Relaxed structures from a DFT study of interstitial H near the interface of amorphous HfO2 on amorphous InGa3Zn2O8

They can include metastable forms and reference structures, such as a clean host or a free molecule. Learned potentials proposed many of the starting structures, and made any amorphous part.

A periodic cell (Ga30HHf40In10O160Zn20, net moment 1 μB), relaxed in r2SCAN:
261
Lattice="11 0 0 0 11 0 0 0 25.96" pbc="T T T"
Ga 0.861 4.834 0.2
O 0.628 1.32 0.369
Ga 1.813 9.34 0.546
O 4.513 5.724 0.718
O 4.276 10.978 0.653
O 0.561 8.013 0.792
O 10.264 5.816 0.95
O 3.454 8.445 0.903
Zn 4.763 1.877 0.988
In 9.725 2.429 1.086
O 7.68 9.955 1.32
Zn 7.274 0.847 1.717
O 1.828 5.494 1.683
O 7.173 5.856 1.705
Zn 7.078 7.959 1.786
In 9.774 9.812 1.827
O 1.024 10.347 1.922
Ga 1.393 1.281 2.124
O 6.217 2.605 2.13
Zn 5.714 4.56 2.094
Ga 4.496 9.763 2.09
O 3.149 2.014 2.173
Ga 0.498 6.763 2.268
O 9.041 7.777 2.315
O 0.578 3.024 2.371
O 9.328 0.853 2.463
O 8.879 3.708 2.544
Ga 8.888 5.59 2.523
In 3.459 6.757 2.459
Zn 2.628 3.828 2.694
O 5.227 8.064 2.849
O 5.755 0.045 2.985
O 1.695 7.847 3.155
O 4.235 4.891 3.369
O 3.328 10.15 3.467
Zn 7.553 2.831 3.629
O 10.581 5.785 3.56
Zn 4.037 0.994 3.702
Ga 1.488 9.654 3.726
Ga 0.16 4.056 3.883
O 10.306 9.633 3.982
O 1.166 0.748 4.052
O 8.156 6.044 4.272
In 10.078 0.788 4.5
In 9.061 7.936 4.482
Ga 6.745 10.641 4.464
O 1.895 4.241 4.56
Ga 5.451 7.871 4.702
O 7.102 8.874 4.681
O 8.008 0.982 4.922
O 3.45 6.885 4.868
O 10.215 2.959 5.021
O 6.584 3.544 5.084
Ga 3.455 5.04 5.158
O 3.686 1.925 5.287
Ga 7.2 5.175 5.535
O 1.618 9.331 5.596
O 5.877 6.421 5.713
O 5.886 0.223 5.991
In 1.89 1.221 6.022
Ga 2.746 8.02 6.112
Zn 5.053 2.897 6.159
O 4.563 8.683 6.324
O 9.727 7.893 6.454
O 10.799 0.322 6.56
Zn 10.998 9.318 6.669
Ga 7.458 1.119 6.76
Ga 10.424 3.388 6.79
O 4.06 4.52 6.841
Ga 4.724 10.376 7.085
O 1.045 2.661 7.298
O 10.523 5.143 7.269
O 7.925 5.165 7.259
O 3.028 0.002 7.428
Zn 5.646 7.229 7.404
O 6.297 2.318 7.577
O 9.071 2.303 7.574
Ga 9.116 6.586 7.599
O 2.029 7.439 7.712
O 8.29 10.751 7.794
Ga 9.913 0.619 8.221
Zn 0.928 5.872 8.237
O 7.406 7.609 8.228
O 5.742 10.289 8.617
In 7.683 3.604 8.679
O 0.364 9.812 8.668
Ga 4.179 4.669 8.761
Ga 7.476 9.377 8.828
O 4.538 6.674 8.893
Ga 2.164 10.33 8.912
Zn 1.725 2.655 9.014
Zn 5.402 1.651 9.182
O 3.73 2.872 9.153
O 10.186 6.88 9.207
Ga 2.832 7.371 9.444
O 5.978 4.612 9.59
O 2.364 5.448 9.581
O 3.387 9.168 9.7
O 1.901 0.774 9.979
Ga 10.704 8.655 9.998
O 9.854 1.004 10.068
O 7.129 2.068 10.114
O 8.938 9.329 10.144
In 6.325 6.619 10.177
Ga 4.936 9.911 10.431
O 8.865 4.138 10.464
O 6.437 8.789 10.487
O 1.311 7.791 10.595
O 4.8 0.7 10.731
Ga 9.555 5.852 10.676
O 1.138 3.138 10.778
Ga 8.237 0.916 11.022
Zn 0.432 0.419 11.136
In 3.263 1.989 11.201
O 8.142 6.835 11.203
Ga 1.844 4.816 11.393
Zn 7.227 3.481 11.569
O 3.537 4.023 11.691
O 10.979 5.322 11.701
Ga 7.967 8.783 11.684
O 5.055 6.727 11.889
O 0.069 9.584 11.856
In 10.273 3.118 12.021
O 7.541 10.681 12.222
O 8.342 2.076 12.523
Ga 4.72 5.071 12.516
Ga 1.136 8.025 12.47
O 4.87 9.612 12.46
H 5.613 10.23 12.593
O 0.005 1.279 12.839
O 2.119 6.306 12.817
O 2.856 0.914 12.944
O 6.239 4.164 12.981
Zn 5.807 7.895 13.258
O 1.298 3.703 13.365
O 7.669 8.253 13.397
O 10.645 7.417 13.455
Zn 10.406 10.384 13.485
Zn 3.445 10.201 13.656
O 9.713 4.184 13.813
Hf 0.263 5.5 13.872
O 2.212 8.646 13.944
Hf 7.447 0.842 14.117
Hf 1.589 1.923 14.112
O 4.298 5.26 14.371
Zn 8.988 7.479 14.576
O 5.756 2.037 14.713
Hf 3.181 6.927 14.697
O 8.947 10.686 14.733
O 4.929 7.959 14.95
Hf 5.724 4.026 15.053
O 0.557 10.767 15.053
O 6.13 10.617 15.258
O 8.503 2.143 15.361
O 1.669 5.69 15.367
O 3.072 2.454 15.498
O 7.315 5.075 15.592
O 10.075 5.957 15.614
O 3.317 10.572 15.559
O 0.459 2.152 15.787
Hf 9.123 4.108 15.808
Hf 9.97 0.844 16.12
Hf 4.614 0.998 16.121
O 7.958 7.903 16.16
Hf 1.58 9.469 16.2
Hf 6.173 8.877 16.442
O 2.721 7.704 16.584
O -0.001 8.109 16.705
O 5.402 3.937 17.033
O 10.959 4.112 17.038
Hf 0.681 6.203 17.085
Hf 1.849 2.992 17.16
O 5.478 7.181 17.536
O 10.14 10.382 17.51
O 5.955 1.2 17.616
O 8.436 4.267 17.716
Hf 6.85 5.626 17.811
Hf 9.141 8.499 17.753
O 9.53 1.824 17.893
O 3.503 1.87 17.896
O 4.947 9.704 17.939
O 7.498 9.709 17.905
O 2.13 10.122 17.917
O 2.185 4.836 18.008
Hf 3.694 8.069 18.445
O 1.054 1.806 18.581
O 8.238 6.849 18.678
Hf 5.285 2.839 18.812
Hf 10.062 3.641 18.897
O 10.748 5.763 18.896
O 1.661 7.513 18.974
Hf 6.412 10.94 19.237
Hf 10.073 0.415 19.273
Hf 2.675 0.518 19.344
O 6.071 4.77 19.419
O 10.142 8.44 19.546
O 3.843 6.452 19.678
O 6.926 2.089 19.796
Hf 1.783 5.624 19.926
O 4.633 0.932 19.998
O 3.255 9.414 20.093
O 8.363 10.802 20.129
O 8.851 4.52 20.249
O 0.78 10.791 20.191
O 0.723 3.91 20.322
O 4.187 3.438 20.434
Hf 9.466 6.492 20.447
O 9.852 2.085 20.471
Hf 0.976 8.772 20.519
O 6.143 9.745 20.944
O 2.36 1.62 21.142
Hf 4.745 5.315 21.191
Hf 7.63 3.244 21.291
O 0.416 6.788 21.258
O 8.057 7.68 21.309
Hf 0.551 2.304 21.543
O 2.659 5.582 21.747
Hf 8.112 9.619 21.819
Hf 4.369 9.038 21.871
O 10.275 9.473 21.93
Hf 4.211 2.01 22.014
O 6.647 4.888 21.977
O 5.301 7.174 22.013
O 2.282 8.429 22.154
O 9.148 5.705 22.45
O 6.23 2.128 22.495
O 4.213 10.957 22.515
O 4.247 3.97 22.904
Hf 7.247 6.663 22.942
O 8.702 2.814 22.951
O 0.469 3.486 23.131
Hf 1.627 6.748 23.084
O 0.427 0.933 23.227
O 7.226 8.687 23.498
O 8.676 10.754 23.494
Hf 10.67 10.145 23.748
Hf 9.639 4.394 23.895
O 3.164 1.709 24.017
O 0.306 8.185 23.951
O 4.285 8.915 24.011
Hf 7.1 2.184 24.405
O 3.108 6.355 24.396
O 0.314 5.78 24.519
O 5.801 5.951 24.456
Hf 3.914 10.852 24.555
O 6.062 0.293 24.672
Hf 1.263 2.179 24.665
O 8.495 6.507 24.715
Hf 4.141 4.472 24.799
O 1.911 10.271 24.937
O 8.023 3.902 25.082
Hf 7.496 9.957 25.156
O 5.417 2.983 25.392
Hf 10.186 7.348 25.401
Hf 4.641 7.445 25.357
O 10.668 3.485 25.524
O 2.327 3.816 25.475
O 9.603 9.399 25.512
Zn 7.19 5.464 25.812
O 8.202 1.248 25.872
O 6.3 8.37 25.954

A periodic cell (Ga30HHf40In10O160Zn20, net moment 1 μB), relaxed in r2SCAN:
261
Lattice="11 0 0 0 11 0 0 0 25.96" pbc="T T T"
Ga 0.862 4.832 0.2
O 0.621 1.317 0.362
Ga 1.814 9.338 0.545
O 4.513 5.725 0.725
O 4.28 10.975 0.654
O 0.55 8.022 0.802
O 3.453 8.444 0.904
Zn 4.768 1.876 0.982
O 10.268 5.816 0.951
In 9.722 2.429 1.08
O 7.689 9.951 1.319
Zn 7.279 0.842 1.718
O 1.829 5.493 1.684
O 7.174 5.852 1.704
Zn 7.079 7.959 1.781
In 9.781 9.809 1.822
O 1.033 10.349 1.923
Ga 1.395 1.282 2.112
O 6.221 2.604 2.134
Zn 5.714 4.557 2.087
Ga 4.499 9.758 2.087
O 3.151 2.013 2.159
Ga 0.505 6.764 2.27
O 9.038 7.773 2.314
O 0.581 3.026 2.365
O 9.333 0.853 2.459
Ga 8.891 5.595 2.522
In 3.465 6.749 2.46
O 8.893 3.71 2.551
Zn 2.626 3.821 2.693
O 5.229 8.061 2.847
O 5.764 0.042 2.978
O 1.707 7.848 3.152
O 4.236 4.874 3.367
O 3.339 10.154 3.469
Zn 7.555 2.843 3.627
O 10.585 5.79 3.562
Zn 4.052 0.999 3.686
Ga 1.5 9.657 3.723
Ga 0.154 4.056 3.875
O 1.173 0.756 4.043
O 10.307 9.632 3.977
O 8.16 6.043 4.274
In 10.083 0.79 4.49
In 9.057 7.938 4.476
Ga 6.742 10.639 4.465
O 1.889 4.23 4.566
Ga 5.45 7.868 4.699
O 7.099 8.873 4.682
O 8.015 0.97 4.923
O 3.46 6.865 4.859
O 10.231 2.959 5.031
O 6.615 3.543 5.104
O 3.703 1.981 5.239
Ga 3.462 5.015 5.154
Ga 7.211 5.184 5.547
O 1.614 9.31 5.584
O 5.879 6.422 5.714
O 5.88 0.223 5.986
In 1.903 1.298 5.983
Ga 2.74 7.999 6.092
Zn 5.08 2.883 6.168
O 4.554 8.684 6.321
O 9.721 7.9 6.447
O 10.811 0.334 6.536
Zn 10.992 9.326 6.639
Ga 7.47 1.113 6.755
Ga 10.424 3.387 6.803
O 4.058 4.494 6.84
Ga 4.71 10.377 7.087
O 1.054 2.677 7.321
O 10.493 5.136 7.312
O 7.909 5.202 7.283
O 3.013 0.049 7.364
Zn 5.637 7.244 7.397
O 6.315 2.303 7.584
O 9.08 2.298 7.579
Ga 9.108 6.619 7.613
O 2.003 7.396 7.671
O 8.302 10.758 7.814
Ga 9.945 0.611 8.206
Zn 0.95 5.824 8.211
O 7.389 7.659 8.243
O 5.721 10.383 8.627
In 7.681 3.603 8.677
O 0.342 9.848 8.652
Ga 4.193 4.633 8.756
Ga 7.407 9.437 8.849
Ga 2.157 10.352 8.841
O 4.52 6.651 8.865
Zn 1.77 2.629 9.026
Zn 5.478 1.502 9.18
O 3.788 2.814 9.152
O 10.172 6.942 9.216
Ga 2.812 7.368 9.4
O 3.417 9.159 9.48
O 5.98 4.598 9.556
O 2.364 5.432 9.571
O 2.003 0.751 9.991
Ga 10.717 8.711 10.02
O 9.933 0.999 10.058
O 7.157 2.083 10.129
In 6.3 6.595 10.12
O 8.909 9.404 10.221
O 8.901 4.118 10.444
O 6.411 8.793 10.482
Ga 9.61 5.821 10.63
O 1.338 7.84 10.579
Ga 4.791 9.801 10.593
O 4.91 0.637 10.84
O 1.208 3.123 10.798
Ga 8.315 0.951 10.985
Zn 0.532 0.47 11.156
In 3.377 2.016 11.185
O 8.14 6.728 11.175
Ga 1.896 4.83 11.416
Zn 7.35 3.485 11.629
Ga 7.974 8.556 11.586
H 6.178 0.308 11.747
O 3.603 4.061 11.668
O 0.014 5.314 11.677
O 0.111 9.631 11.84
O 5.222 6.663 11.906
In 10.374 3.115 12.047
O 7.063 0.03 12.165
O 4.39 9.298 12.315
O 8.526 2.034 12.502
Ga 4.833 5.04 12.526
Ga 1.165 8.072 12.471
O 2.12 6.367 12.799
O 0.165 1.289 12.892
O 2.995 1.051 12.976
O 6.258 4.007 13.044
Zn 5.702 8.136 13.166
O 7.63 8.441 13.325
O 1.349 3.799 13.353
O 10.575 7.445 13.355
Zn 10.418 10.44 13.458
Zn 3.459 10.242 13.612
O 9.739 4.203 13.803
Hf 0.242 5.566 13.858
Hf 7.362 0.922 14.15
Hf 1.732 2.056 14.117
O 2.108 8.643 14.054
O 4.288 5.274 14.339
Zn 8.985 7.64 14.513
O 8.881 10.762 14.626
Hf 3.185 6.958 14.68
O 5.723 2.042 14.827
O 4.935 7.982 14.941
Hf 5.624 4.023 15.131
O 0.382 10.609 15.123
O 1.654 5.73 15.339
O 6.116 10.637 15.29
O 8.503 2.199 15.353
O 3.162 2.591 15.542
O 3.213 10.669 15.488
O 7.233 5.091 15.617
O 10.058 6 15.594
O 0.582 2.029 15.792
Hf 9.067 4.179 15.781
Hf 9.953 0.849 16.083
O 7.987 7.989 16.102
Hf 4.598 0.949 16.189
Hf 1.573 9.441 16.169
Hf 6.157 8.876 16.43
O 2.733 7.681 16.596
O 10.995 8.109 16.753
O 10.945 4.087 16.979
O 5.372 3.98 17.112
Hf 0.67 6.199 17.067
Hf 1.849 2.981 17.188
O 10 10.402 17.51
O 5.488 7.204 17.561
O 5.973 1.215 17.651
O 8.425 4.283 17.708
Hf 6.816 5.613 17.849
Hf 9.119 8.497 17.763
O 4.865 9.764 17.83
O 3.492 1.837 17.912
O 9.552 1.848 17.868
O 2.105 10.122 17.907
O 2.163 4.833 18.003
O 7.426 9.645 17.968
Hf 3.681 8.084 18.439
O 1.044 1.807 18.623
O 8.224 6.843 18.67
Hf 5.276 2.829 18.852
Hf 10.056 3.652 18.873
O 10.742 5.756 18.877
O 1.664 7.519 18.99
Hf 10.08 0.443 19.254
Hf 6.427 10.953 19.259
Hf 2.668 0.489 19.353
O 6.083 4.75 19.477
O 10.133 8.426 19.554
O 3.844 6.445 19.672
O 6.928 2.087 19.821
Hf 1.785 5.629 19.922
O 4.633 0.934 20.014
O 3.273 9.423 20.087
O 8.376 10.812 20.131
O 8.846 4.525 20.238
O 0.766 10.78 20.192
O 0.718 3.921 20.321
O 4.157 3.44 20.445
Hf 9.462 6.49 20.441
O 9.838 2.102 20.463
Hf 0.955 8.766 20.521
O 6.145 9.745 20.948
O 2.353 1.605 21.153
Hf 4.739 5.317 21.203
Hf 7.633 3.259 21.297
O 0.409 6.779 21.259
O 8.055 7.676 21.309
Hf 0.547 2.311 21.528
O 2.657 5.586 21.747
Hf 8.12 9.618 21.817
Hf 4.369 9.037 21.873
O 10.274 9.458 21.94
Hf 4.202 2.007 22.022
O 6.641 4.89 22.006
O 5.299 7.175 22.018
O 2.283 8.428 22.145
O 9.145 5.699 22.448
O 6.223 2.136 22.501
O 4.214 10.955 22.52
O 4.239 3.972 22.912
Hf 7.248 6.664 22.945
O 8.699 2.814 22.955
O 0.466 3.484 23.126
Hf 1.628 6.749 23.083
O 0.423 0.933 23.223
O 7.228 8.69 23.497
O 8.679 10.756 23.492
Hf 10.672 10.146 23.75
Hf 9.64 4.393 23.893
O 3.164 1.707 24.023
O 0.317 8.187 23.959
O 4.282 8.913 24.013
Hf 7.099 2.186 24.404
O 3.106 6.355 24.4
O 0.315 5.78 24.519
O 5.8 5.954 24.464
Hf 3.915 10.85 24.558
O 6.062 0.296 24.673
Hf 1.259 2.177 24.657
O 8.497 6.51 24.717
Hf 4.138 4.474 24.803
O 1.911 10.271 24.938
O 8.029 3.9 25.09
Hf 7.498 9.959 25.154
O 5.418 2.988 25.397
Hf 10.189 7.346 25.4
Hf 4.641 7.446 25.357
O 10.67 3.485 25.522
O 2.325 3.814 25.475
O 9.605 9.4 25.51
Zn 7.192 5.463 25.811
O 8.201 1.246 25.873
O 6.297 8.376 25.955

A periodic cell (Ga30HHf40In10O160Zn20, charge -1), relaxed in r2SCAN:
261
Lattice="11 0 0 0 11 0 0 0 25.96" pbc="T T T"
O 6.238 8.438 0.03
Ga 0.856 4.861 0.178
O 0.632 1.339 0.387
Ga 1.792 9.372 0.552
O 4.501 5.756 0.748
O 4.259 10.989 0.666
O 10.262 5.848 0.944
O 0.46 8.114 0.861
O 3.415 8.458 0.917
Zn 4.769 1.884 0.984
In 9.75 2.434 1.098
O 7.707 9.966 1.323
Zn 7.292 0.854 1.711
O 1.813 5.516 1.671
O 7.16 5.852 1.711
Zn 7.061 7.97 1.779
In 9.791 9.792 1.824
O 1.054 10.378 1.953
Ga 1.406 1.289 2.14
O 6.222 2.604 2.142
Zn 5.7 4.558 2.07
Ga 4.485 9.761 2.088
O 3.157 2.021 2.179
Ga 0.494 6.777 2.269
O 8.994 7.763 2.348
O 0.588 3.028 2.39
O 9.352 0.85 2.47
O 8.894 3.724 2.544
Ga 8.878 5.613 2.525
In 3.459 6.747 2.469
Zn 2.609 3.833 2.691
O 5.215 8.063 2.859
O 5.765 0.04 2.961
O 1.706 7.848 3.153
O 4.23 4.859 3.366
O 3.348 10.156 3.493
Zn 7.561 2.857 3.622
O 10.578 5.797 3.558
Zn 4.064 1.003 3.704
Ga 1.509 9.652 3.738
Ga 0.142 4.064 3.89
O 10.301 9.614 3.977
O 1.173 0.744 4.076
O 8.165 6.014 4.297
Ga 6.738 10.616 4.442
In 10.082 0.765 4.507
In 9.048 7.921 4.499
O 1.877 4.257 4.559
Ga 5.442 7.842 4.709
O 7.089 8.854 4.685
O 8.013 0.929 4.924
O 3.461 6.846 4.851
O 10.202 2.942 5.008
O 6.606 3.514 5.104
O 3.675 1.996 5.242
Ga 3.464 4.997 5.159
Ga 7.21 5.148 5.561
O 1.606 9.271 5.59
O 5.885 6.393 5.712
O 5.835 0.212 5.932
In 1.912 1.244 6.014
Ga 2.735 7.961 6.104
Zn 5.066 2.866 6.185
O 4.553 8.633 6.318
O 10.823 0.298 6.55
O 9.703 7.87 6.466
Zn 0.004 9.272 6.683
Ga 7.433 1.044 6.751
Ga 10.402 3.364 6.782
O 4.081 4.498 6.836
Ga 4.734 10.319 7.08
O 10.517 5.12 7.222
O 1.04 2.662 7.277
O 7.926 5.122 7.282
Zn 5.618 7.169 7.416
O 3.039 10.992 7.354
O 6.299 2.252 7.577
O 9.067 2.27 7.556
Ga 9.103 6.56 7.622
O 2.021 7.334 7.67
O 8.315 10.692 7.737
Ga 9.913 0.581 8.186
O 7.373 7.566 8.229
Zn 0.908 5.794 8.254
O 5.804 10.312 8.547
O 0.407 9.738 8.628
In 7.667 3.533 8.693
Ga 4.184 4.612 8.786
Ga 7.45 9.35 8.829
O 4.527 6.595 8.896
Ga 2.196 10.304 8.855
Zn 1.716 2.64 8.999
O 3.739 2.82 9.112
Zn 5.451 1.424 9.153
O 10.21 6.807 9.197
Ga 2.81 7.323 9.423
O 3.45 9.1 9.461
O 5.995 4.557 9.582
O 2.341 5.401 9.574
O 1.895 0.747 9.897
O 9.915 0.948 10
Ga 10.736 8.627 10
O 8.952 9.201 10.046
O 7.139 1.949 10.103
In 6.313 6.579 10.188
O 8.842 4.093 10.445
O 6.422 8.804 10.499
O 4.673 0.571 10.639
O 1.345 7.783 10.606
Ga 9.558 5.8 10.675
Ga 4.789 9.756 10.658
O 1.145 3.098 10.758
Ga 8.34 0.898 11.018
Zn 0.502 0.386 11.119
In 3.267 1.993 11.149
O 8.144 6.784 11.173
Ga 1.838 4.771 11.421
Zn 7.202 3.409 11.568
O 3.548 4.014 11.659
O 10.971 5.257 11.681
Ga 7.985 8.697 11.661
O 0.068 9.556 11.828
O 5.106 6.602 11.88
In 10.266 3.12 12.087
O 8.095 10.542 12.225
O 4.301 9.207 12.333
O 8.322 2.058 12.512
Ga 1.12 8.035 12.52
Ga 4.726 5 12.574
O 10.926 1.211 12.772
O 2.098 6.276 12.821
O 2.817 1.018 12.895
H 5.679 0.496 13.01
O 6.223 4.036 13.016
Zn 5.63 8.032 13.169
Zn 9.993 10.447 13.224
O 1.21 3.64 13.34
O 10.524 7.337 13.332
O 7.539 8.181 13.363
Zn 4.193 10.718 13.48
O 9.645 4.252 13.817
Hf 0.26 5.498 13.88
Hf 1.473 1.807 14.128
Hf 7.271 0.833 14.16
O 1.978 8.497 14.154
O 4.315 5.217 14.412
Zn 8.885 7.383 14.514
Hf 3.184 6.924 14.729
O 8.876 10.717 14.763
O 5.645 2.073 14.952
O 4.947 7.918 14.992
Hf 5.817 4.059 15.103
O 0.579 10.985 15.123
O 3.401 10.553 15.335
O 8.351 2.184 15.376
O 1.684 5.635 15.392
O 6.147 10.633 15.407
O 2.864 2.304 15.568
O 0.135 2.425 15.646
O 7.403 5.1 15.633
O 10.127 5.956 15.643
Hf 9.235 4.039 15.851
Hf 1.66 9.537 15.998
Hf 9.886 0.891 16.086
Hf 4.531 0.958 16.237
O 7.985 7.902 16.16
Hf 6.191 8.851 16.442
O 2.716 7.661 16.625
O 0.038 8.187 16.694
Hf 1.774 3.049 17.149
O 5.433 4.06 17.091
Hf 0.727 6.292 17.078
O 10.991 4.185 17.156
O 10.062 10.434 17.503
O 5.498 7.229 17.608
O 5.96 1.257 17.671
Hf 9.172 8.529 17.73
O 8.469 4.312 17.753
Hf 6.883 5.656 17.82
O 2.265 10.178 17.786
O 9.503 1.894 17.892
O 3.506 1.968 17.939
O 7.488 9.682 17.946
O 4.935 9.782 17.9
O 2.226 4.861 18.041
Hf 3.69 8.133 18.425
O 1.028 1.782 18.508
O 8.271 6.884 18.702
Hf 5.29 2.898 18.818
Hf 10.053 3.693 18.941
O 10.782 5.832 18.936
O 1.667 7.574 19.001
Hf 10.074 0.463 19.234
Hf 6.42 10.97 19.22
Hf 2.683 0.518 19.296
O 6.125 4.807 19.478
O 10.144 8.484 19.558
O 3.847 6.514 19.697
O 6.922 2.142 19.83
Hf 1.793 5.662 19.915
O 4.63 0.96 20.015
O 3.252 9.468 20.092
O 0.791 10.807 20.136
O 8.367 10.854 20.132
O 0.755 3.929 20.33
O 8.88 4.578 20.326
O 9.884 2.114 20.467
O 4.199 3.483 20.451
Hf 9.472 6.56 20.453
Hf 0.97 8.808 20.526
O 6.138 9.776 20.938
O 2.363 1.627 21.127
Hf 4.744 5.368 21.188
Hf 7.587 3.32 21.294
O 0.407 6.831 21.295
O 8.062 7.732 21.346
Hf 0.571 2.322 21.533
O 2.66 5.623 21.754
Hf 8.097 9.679 21.81
Hf 4.369 9.076 21.863
O 10.274 9.517 21.941
Hf 4.211 2.029 21.989
O 6.629 4.95 22.03
O 5.293 7.22 22.036
O 2.288 8.471 22.16
O 6.22 2.173 22.525
O 9.132 5.777 22.543
O 4.233 10.986 22.533
O 8.703 2.825 22.923
O 4.23 3.992 22.913
Hf 7.231 6.729 22.974
O 0.494 3.498 23.135
Hf 1.628 6.792 23.076
O 0.429 0.96 23.235
O 7.151 8.77 23.487
O 8.662 10.796 23.501
Hf 9.674 4.367 23.846
Hf 10.659 10.179 23.751
O 3.169 1.73 24.032
O 0.326 8.229 23.979
O 4.256 8.94 24.022
Hf 7.101 2.231 24.41
O 3.083 6.371 24.423
O 0.298 5.809 24.514
O 5.774 5.989 24.483
Hf 3.921 10.876 24.562
O 6.065 0.343 24.715
Hf 1.275 2.185 24.674
Hf 4.133 4.498 24.79
O 8.402 6.729 24.797
O 8.027 3.982 25.026
O 1.907 10.314 24.955
Hf 7.489 9.974 25.151
O 5.425 3.03 25.42
Hf 10.175 7.375 25.392
Hf 4.609 7.474 25.365
O 10.667 3.502 25.526
O 2.324 3.833 25.483
O 9.596 9.448 25.505
Zn 7.197 5.513 25.807
O 8.212 1.319 25.893
